Relaxed structures: amorphous Al37Hf32Zr31 oxynitride with 28% N

A learned potential made each cell by melting and quenching, and DFT then relaxed it at 0 K.

A cell of the glass, with its volume free (Al15Hf12N17O45Zr12), relaxed in r2SCAN+rVV10:
101
Lattice="10.7024 0 0 0 10.7024 0 0 0 10.7024" pbc="T T T"
O 5.13 3.091 0.061
O 8.682 7.089 0.238
O 9.218 9.767 0.294
Hf 2.654 10.251 0.491
N 9.256 2.616 0.623
Zr 5.248 5.324 0.55
N 6.875 1.186 0.706
O 5.155 7.326 0.718
Zr 1.902 6.619 0.941
O 0.927 0.413 1.06
N 3.475 1.338 1.061
Al 5.236 1.765 1.324
Al 8.342 5.778 1.339
N 7.094 4.513 1.405
O 7.016 9.029 1.431
Zr 9.65 0.813 1.465
O 9.864 4.901 1.528
Hf 1.689 2.373 1.694
Hf 9.011 8.459 1.81
O 0.213 7.615 1.903
O 1.617 4.786 2.222
O 3.363 9.246 2.251
Al 9.254 3.376 2.462
O 4.649 4.867 2.564
Zr 5.441 8.782 2.706
N 10.589 2.06 2.902
O 8.561 6.696 2.876
O 5.339 2.383 2.957
Al 6.296 3.928 2.976
O 9.334 9.948 3.126
Zr 0.1 5.97 3.316
O 2.21 6.844 3.325
O 7.799 2.847 3.433
N 2.471 2.753 3.589
Al 2.411 8.565 3.606
O 6.165 7.419 3.82
O 6.135 10.221 3.796
Hf 3.089 4.902 3.906
O 9.73 4.285 4.016
Al 4.101 2.192 4.176
O 6.668 4.898 4.445
N 1.371 9.811 4.482
Zr 0.717 2.799 4.656
O 3.71 8.712 4.842
Zr 7.769 6.864 4.882
N 10.226 7.273 4.911
Hf 10.167 9.347 4.883
O 1.198 4.87 5.027
O 4.185 0.695 5.102
N 4.226 3.546 5.385
Zr 8.081 3.517 5.359
O 4.046 6.033 5.38
Al 2.88 10.246 5.417
Al 5.855 10.652 5.443
Al 5.443 4.91 5.826
O 8.044 8.645 5.839
O 7.023 1.215 6.177
O 8.694 5.361 6.166
O 9.69 2.601 6.278
N 1.676 1.949 6.532
Hf 0.101 6.065 6.523
O 6.202 6.586 6.502
Hf 4.267 7.641 6.533
O 10.16 10.476 6.537
Al 3.374 2.725 6.811
N 6.644 3.938 6.919
N 5.488 9.468 6.865
O 1.874 6.785 7.087
O 2.867 9.862 7.162
Al 7.104 8.76 7.382
Al 6.14 2.289 7.465
Al 0.331 2.751 7.491
Hf 8.694 0.823 7.557
N 4.499 1.617 7.89
Hf 1.093 10.666 7.938
O 0.515 4.421 7.975
O 9.617 6.743 7.992
Hf 7.59 5.562 8.08
Al 4.385 10.461 8.11
O 3.244 3.915 8.173
O 4.06 7.137 8.506
N 8.098 9.889 8.545
O 10.394 1.48 8.557
O 7.291 7.521 8.641
O 7.36 1.899 8.709
Zr 2.35 5.645 8.737
O 0.362 9.165 8.886
O 8.758 4.291 9.25
Zr 9.34 8.218 9.293
O 2.436 0.524 9.359
O 6.34 4.986 9.565
Zr 3.398 2.412 9.736
N 4.865 9.824 9.836
Al 4.348 8.055 10.004
N 0.778 6.052 10.125
Hf 10.546 4.209 10.249
N 1.602 3.149 10.443
Hf 7.398 3.097 10.424
Zr 6.896 10.182 10.41
O 3.34 5.53 10.585
O 2.663 8.253 10.603

A cell of the glass, with its volume free (Al14Hf13N18O44Zr12), relaxed in r2SCAN+rVV10:
101
Lattice="10.7207 0 0 0 10.7207 0 0 0 10.7207" pbc="T T T"
N 7.368 1.682 0.001
Zr 1.03 7.189 0.015
O 9.648 3.874 0.157
Hf 5.9 2.993 0.343
Al 2.923 9.598 0.312
O 9.744 6.403 0.375
O 10.027 1.099 0.502
O 8.967 9.588 0.639
O 1.827 2.421 0.677
O 1.159 9.688 0.779
O 7.324 7.043 1.02
O 3.472 4.497 1.25
Hf 8.3 5.191 1.171
N 4.447 1.834 1.379
O 4.876 6.996 1.35
O 6.288 9.804 1.421
Zr 8.066 0.517 1.571
Zr 0.035 2.78 1.639
O 6.699 3.908 2.038
N 1.735 7.082 2.049
O 3.447 9.771 1.979
Al 4.94 0.143 2.398
Hf 2.881 2.632 2.525
Zr 3.397 5.98 2.546
Hf 6.157 8.143 2.521
O 9.184 2.175 2.735
O 6.484 1.126 2.82
Zr 1.469 9.091 2.796
O 1.164 1.351 3.015
O 9.067 5.209 2.996
N 1.15 4 3.052
O 10.369 7.914 3.18
Zr 0.34 6.017 3.474
Hf 5.816 2.942 3.578
O 4.019 4.058 3.631
N 8.589 10.435 3.671
O 4.754 7.04 3.841
O 7.629 7.522 3.806
O 4.132 1.479 3.922
N 5.446 9.696 3.947
Zr 10.163 1.016 4.196
O 0.323 9.876 4.297
Al 6.911 0.07 4.458
O 2.581 8.827 4.514
N 2.361 5.851 4.602
O 6.129 4.648 4.716
Hf 9.146 8.725 4.654
Hf 7.818 5.723 4.824
Al 4.297 8.562 4.759
Al 1.802 4.095 4.917
O 6.933 1.857 5.04
O 9.9 6.195 5.258
Hf 4.272 5.66 5.409
Al 3.694 1.417 5.625
O 7.392 9.753 5.925
N 2.774 2.955 5.972
O 0.421 3.845 6.022
Hf 1.311 9.427 6.09
N 10.426 0.878 6.223
O 8.363 4.216 6.199
O 4.518 7.612 6.268
N 2.66 0.168 6.536
N 7.229 6.707 6.524
Al 9.946 4.961 6.57
N 9.98 8.859 6.583
Zr 7.058 2.507 6.947
N 5.03 1.595 7.08
Zr 1.035 2.09 7.177
O 3.515 5.427 7.257
Zr 6.649 8.491 7.33
O 5.887 4.22 7.392
N 1.688 7.865 7.373
Al 9.272 10.403 7.449
Zr 4.026 3.442 7.741
O 8.124 1.072 7.818
Al 10.605 7.63 7.845
Hf 3.923 0.197 8.099
Hf 7.463 5.39 8.142
N 9.718 5.859 8.184
Hf 3.451 7.367 8.162
O 4.794 9.089 8.223
O 8.108 9.255 8.517
O 2.593 1.898 8.608
O 10.687 3.109 8.623
O 8.005 3.476 8.601
O 10.294 0.318 8.872
O 6.81 7.134 9.179
Al 10.614 4.71 9.443
Hf 9.044 1.973 9.483
N 10.509 8.4 9.558
O 4.353 6.124 9.652
N 4.256 3.353 9.77
N 1.545 5.413 9.871
O 2.788 8.186 10.03
O 3.527 0.198 10.116
Zr 8.57 8.054 10.179
Al 3.252 4.867 10.271
Al 3.204 1.942 10.418
O 6.751 4.913 10.397
Al 10.49 10.162 10.433
Al 5.814 6.48 10.604

A cell of the glass, with its volume free (Al15Hf12N17O45Zr12), relaxed in r2SCAN+rVV10:
101
Lattice="10.8072 0 0 0 10.8072 0 0 0 10.8072" pbc="T T T"
N 7.596 9.813 0.004
O 2.141 4.289 0.275
N 10.33 7.408 0.347
Hf 6.743 2.458 0.473
O 4.43 6.641 0.513
Al 0.736 3.218 0.572
Al 3.568 3.231 0.608
O 10.333 4.505 0.596
Zr 3.556 10.744 0.715
O 10.189 0.002 0.796
N 5.616 0.774 0.751
Hf 6.203 5.593 0.816
Zr 0.867 8.853 1.21
O 8.029 6.513 1.435
O 8.279 1.32 1.499
O 0.853 2.094 1.885
Zr 9.918 6.017 1.885
O 2.862 8.93 1.895
O 7.173 3.783 1.957
Zr 6.948 10.337 2.043
N 1.355 6.672 2.093
Zr 3.486 6.897 2.319
O 3.441 3.131 2.401
O 5.936 8.746 2.518
O 5.195 5.577 2.555
Zr 9.94 0.865 2.71
O 0.443 9.929 2.878
O 3.61 0.238 2.999
Al 1.624 2.742 3.388
Al 4.383 4.297 3.41
O 6.334 0.781 3.531
N 8.707 10.104 3.484
Al 3.005 9.512 3.62
Al 7.345 3.313 3.681
N 0.403 4.123 3.77
O 3.074 5.361 3.845
O 10.037 7.023 3.819
O 5.606 3.331 4.226
N 3.887 8.001 4.244
Al 5.719 8.16 4.172
O 0.332 1.609 4.318
O 8.536 2.013 4.334
Zr 1.159 5.847 4.266
O 8.452 4.473 4.44
Zr 4.612 1.42 4.452
O 6.815 6.872 4.472
Zr 10.233 9.048 4.531
O 2.73 2.277 4.727
O 1.753 9.276 4.938
Hf 7.606 0.097 5.1
Hf 8.502 6.34 5.189
Hf 10.038 3.28 5.431
O 6.143 9.456 5.369
O 3.649 0.114 5.726
Zr 1.607 0.722 5.803
Al 2.867 8.027 5.842
O 10.574 10.525 5.936
O 6.036 1.227 6.049
O 10.413 5.488 6.018
N 8.79 8.429 5.973
O 1.921 6.547 6.106
O 0.834 2.508 6.752
O 8.202 0.181 7.024
O 7.619 6.157 7.049
Zr 5.081 10.078 7.08
N 8.867 3.234 7.275
Al 0.556 6.42 7.291
Al 7.559 7.901 7.321
N 3.609 8.639 7.395
Hf 9.813 9.556 7.587
Hf 7.285 1.873 7.738
N 0.557 8.253 7.719
O 1.989 0.401 7.889
O 6.081 3.514 7.922
O 6.116 8.544 7.996
Al 6.897 5.088 8.197
O 3.189 3.694 8.326
Hf 1.872 2.325 8.504
O 5.239 5.751 8.524
O 5.863 0.514 8.562
O 8.685 8.161 8.649
O 0.269 5.346 8.732
Hf 2.115 9.062 8.742
Al 4.724 4.103 8.91
Zr 9.452 3.685 9.135
O 9.921 10.737 9.199
Hf 4.634 7.554 9.397
N 8.048 2.004 9.725
O 7.863 4.888 9.685
N 2.485 7.297 9.741
N 0.307 2.327 9.843
N 4.389 9.515 10.101
Al 5.966 10.431 10.074
Al 0.424 0.507 10.251
O 6.531 7.14 10.264
Hf 1.176 6.044 10.445
Al 8.744 0.444 10.551
O 3.004 1.765 10.566
Hf 8.305 7.901 10.574
N 1.696 10.099 10.581
N 5.181 3.831 10.724

A cell of the glass, with its volume free (Al13Hf13N17O44Zr12), relaxed in r2SCAN+rVV10:
99
Lattice="10.576 0 0 0 10.576 0 0 0 10.576" pbc="T T T"
Al 8.707 2.846 0.013
Al 3.787 5.229 0.042
O 7.135 5.78 0.067
N 2.584 10.571 0.294
Al 6.801 0.03 0.45
Zr 1.004 2.012 0.451
Hf 4.112 2.13 0.577
Zr 8.306 7.411 0.627
O 6.668 8.817 0.558
O 4.102 8.481 0.653
N 2.154 4.957 0.818
O 4.774 5.949 1.284
O 10.483 0.441 1.353
O 9.921 6.108 1.455
Al 5.436 7.634 1.527
O 1.064 8.546 1.477
N 8.117 3.494 1.585
Hf 6.48 4.846 1.837
O 7.535 0.478 1.968
O 2.64 2.259 2.011
O 5.405 2.911 2.062
Hf 2.927 9.245 2.108
N 6.954 6.836 2.342
O 9 8.422 2.258
Hf 2.144 4.296 2.758
O 4.058 0.18 2.868
O 0.395 3.117 2.857
Hf 0.22 7.421 2.946
Hf 9.321 10.417 2.858
Hf 7.205 2.245 3.008
O 4.585 8.258 3.053
Zr 9.473 4.521 3.202
O 0.901 5.6 3.578
Al 2.988 1.354 3.725
O 2.098 8.079 3.701
N 7.406 4.319 3.836
O 3.599 5.24 4.049
Hf 7.685 7.577 4.026
N 9.003 1.473 4.092
O 1.531 0.414 4.171
O 10.25 9.04 4.188
O 7.589 9.588 4.239
O 9.351 6.481 4.313
O 2.453 2.941 4.441
Hf 5.366 9.861 4.419
O 6.346 1.124 4.451
Zr 3.797 7.145 4.793
Hf 0.301 2.183 4.926
N 5.94 7.704 5.145
O 4.004 1.054 5.216
O 5.362 3.443 5.302
Al 3.681 3.913 5.313
N 9.904 3.96 5.298
Zr 1.205 9.204 5.476
O 3.541 9.176 5.491
Zr 8.056 0.412 5.876
Al 5.528 1.797 5.925
Zr 7.506 4.031 5.886
O 1.846 7.185 6.092
O 10.23 0.483 6.155
Zr 10.569 5.738 6.329
N 5.889 10.218 6.446
N 7.276 2.12 6.796
O 4.325 6.846 6.843
N 3.094 4.346 6.92
O 8.617 5.456 6.943
O 10.076 7.723 6.885
O 1.291 2.217 6.956
Zr 3.727 0.053 7.077
Hf 5.826 8.315 7.164
N 1.781 9.816 7.454
Al 0.671 0.72 7.606
O 4.658 1.812 7.581
N 6.083 4.568 7.718
Al 4.396 5.254 7.698
O 8.473 9.873 7.686
Al 1.965 3.489 8.013
Zr 2.639 7.675 8.028
O 0.774 4.949 8.192
Al 9.032 8.124 8.239
O 7.306 7.544 8.25
N 4.23 9.039 8.422
Zr 6.194 2.605 8.661
Hf 7.618 5.479 8.713
O 3.699 6.092 9.116
Al 9 0.094 9.166
O 7.948 3.556 9.204
N 0.089 0.752 9.304
O 9.352 6.574 9.439
O 1.343 7.651 9.527
O 2.457 2.612 9.599
O 9.244 9.029 9.916
O 7.91 1.149 10.036
Al 4.15 9.842 10.084
O 4.839 3.74 10.152
N 5.299 0.734 10.286
Hf 0.441 5.397 10.26
Zr 0.894 9.544 10.271
N 10.384 3.502 10.479

A cell of the glass, with its volume free (Al15Hf12N17O45Zr12), relaxed in r2SCAN+rVV10:
101
Lattice="10.644 0 0 0 10.644 0 0 0 10.644" pbc="T T T"
O 6.939 1.071 0.196
N 8.915 9.702 0.174
O 3.859 4.508 0.447
N 10.482 7.513 0.456
Zr 5.618 5.688 0.629
Al 10.1 5.72 0.62
Al 2.52 0.152 0.822
O 1.987 2.011 0.787
N 9.699 2.303 0.93
N 2.889 8.878 1.038
Al 8.217 3.45 1.369
O 0.777 10.514 1.414
O 0.994 5.146 1.536
Hf 1.654 7.371 1.584
Zr 5.653 1.477 1.76
Hf 9.827 9.18 1.855
N 9.071 5.004 1.983
O 3.885 0.372 2.101
O 3.365 6.395 2.062
Hf 2.9 4.299 2.281
Al 3.972 9.306 2.472
O 4.479 3.02 2.555
O 5.46 8.397 2.592
Hf 0.334 1.411 2.653
N 7.109 2.748 2.711
N 6.057 5.646 2.724
Al 10.581 4.274 2.946
Al 7.869 6.008 2.954
O 8.441 7.821 3.002
O 9.449 0.133 3.183
O 6.542 0.175 3.157
N 0.696 8.137 3.253
N 1.491 3.083 3.371
Hf 4.486 6.775 3.779
O 1.573 0.431 4.049
O 9.656 2.878 3.959
Zr 5.761 3.827 3.981
Zr 6.951 8.982 4
Zr 8.015 1.4 4.146
N 3.526 4.956 4.113
O 3.318 8.744 4.057
O 0.284 5.349 4.284
Al 1.534 9.345 4.557
N 8.21 5.641 4.743
Zr 9.949 7.214 4.697
Zr 2.516 2.116 4.924
O 4.555 2.34 5.12
N 5.759 7.767 5.13
O 7.603 10.375 5.427
Hf 2.042 5.28 5.499
N 7.459 2.759 5.641
O 10.584 9.002 5.644
Hf 9.025 4.067 5.691
O 8.277 7.986 5.805
O 5.629 4.93 5.863
N 3.109 6.791 6.303
O 2.268 9.396 6.259
O 2.716 3.685 6.381
O 0.174 6.427 6.399
Hf 6.957 6.451 6.368
Zr 4.284 8.62 6.365
O 9.418 1.081 6.604
O 1.507 1.409 6.62
Hf 4.842 3.298 6.919
Hf 8.907 9.605 6.91
O 10.585 3.738 7.111
Al 7.77 1.763 7.279
N 4.644 10.398 7.269
Zr 1.231 7.841 7.382
Al 0.052 1.935 7.486
O 7.958 5.049 7.509
Zr 2.73 0.148 7.843
O 5.637 7.318 7.792
O 6.171 2.221 7.938
O 3.68 2.031 8.108
O 7.733 0.189 8.267
O 10.526 9.046 8.339
Hf 3.624 6.318 8.407
O 3.077 8.437 8.435
Al 0.481 4.781 8.521
O 8.182 8.186 8.473
O 8.624 2.647 8.636
O 4.397 4.476 8.555
N 1.63 6.162 8.62
Zr 5.419 0.634 9.113
O 0.126 1.19 9.128
Al 8.166 4.288 9.118
Al 6.576 7.961 9.24
O 1.297 3.514 9.448
O 9.726 5.037 9.651
Al 9.535 8.408 9.71
N 3.29 0.049 9.794
Zr 3.32 3.054 9.827
O 5.608 9.308 9.82
Hf 8.713 0.885 10.061
Al 3.849 8.832 10.076
O 4.386 7.015 10.171
Al 0.517 2.313 10.452
O 7.019 6.795 10.465
O 4.783 2.02 10.605
O 7.183 4.14 10.638

A cell of the glass, with its volume free (Al14Hf13N18O44Zr12), relaxed in r2SCAN+rVV10:
101
Lattice="10.825 0 0 0 10.825 0 0 0 10.825" pbc="T T T"
O 9.083 3.435 0.15
Zr 3.442 5.981 0.13
O 2.704 0.882 0.178
Zr 8.982 1.368 0.47
Zr 3.792 2.546 0.535
O 5.413 4.306 0.567
Al 1.388 10.536 0.596
Zr 0.605 7.104 0.822
O 0.113 0.971 0.891
O 10.715 5.084 1.008
N 4.988 7.271 1.032
N 0.381 9.037 1.107
O 7.784 5.435 1.202
O 7.704 0.171 1.504
O 8.659 7.979 1.73
O 2.214 6.232 1.843
O 5.107 1.819 2.006
O 2.325 2.902 1.961
Hf 9.388 4.346 2.33
Hf 5.994 5.461 2.343
Al 6.21 0.547 2.442
N 9.361 2.288 2.505
O 5.884 9.628 2.533
O 1.73 10.678 2.524
Al 4.82 8.236 2.591
Zr 0.744 1.878 2.713
O 4.233 4.576 2.772
Al 0.245 9.565 2.803
Zr 7.965 9.339 2.903
Zr 2.229 4.779 3.344
O 3.321 8.764 3.33
O 9.656 10.497 3.421
N 0.363 3.848 3.581
N 6.741 4.097 3.598
O 5.828 7.13 3.654
O 9.486 5.81 3.826
Zr 4.853 2.888 3.87
Al 2.781 10.593 4.046
N 6.919 0.725 4.161
Hf 8.759 1.476 4.347
N 0.35 8.454 4.266
O 4.149 0.832 4.401
Al 2.115 7.952 4.422
O 8.26 8.2 4.617
N 1.337 0.989 4.685
O 3.034 3.356 4.736
Al 9.81 7.311 4.729
N 2.233 6.181 4.845
Hf 10.367 4.499 5.341
Al 7.131 3.949 5.409
O 2.51 9.419 5.508
N 8.823 3.217 5.564
Hf 6.563 7.457 5.61
O 5.741 2.81 5.742
Al 2.071 2.296 5.828
Zr 0.346 10.33 5.842
Zr 5.647 0.626 5.927
O 9.49 0.617 6.081
N 5.786 9.327 6.237
O 10.059 6.39 6.309
O 0.625 3.201 6.4
Al 3.087 6.161 6.419
N 7.029 5.502 6.452
O 4.728 6.914 6.452
Hf 3.905 8.982 7.114
O 2.434 7.543 7.339
O 7.809 7.904 7.315
O 3.755 0.09 7.359
O 2.856 2.475 7.413
N 0.841 0.617 7.477
O 3.537 4.861 7.473
Hf 10.148 2.094 7.592
N 6.708 0.678 7.706
O 10.678 8.935 7.656
Hf 8.571 6.024 7.806
Hf 5.481 5.342 7.937
Zr 6.88 9.548 8.149
O 9.287 4.043 8.321
O 1.023 5.234 8.279
Al 2.278 3.894 8.386
Hf 0.795 7.236 8.467
O 6.078 3.566 8.592
Al 10.809 10.34 8.713
Hf 2.524 0.989 8.809
Al 6.037 1.819 8.926
O 4.964 9.082 8.894
O 9.494 0.583 9.239
N 0.851 2.711 9.188
N 7.166 5.892 9.346
O 4.621 6.549 9.332
O 4.422 1.723 9.565
O 1.437 10.133 9.647
N 9.885 6.721 9.673
Hf 10.662 4.313 9.828
O 2.994 4.135 10.127
O 7.091 8.612 10.097
N 1.923 7.113 10.159
Al 5.41 7.916 10.175
O 7.116 1.959 10.33
Zr 7.14 4.047 10.378
Hf 8.208 7.08 10.775
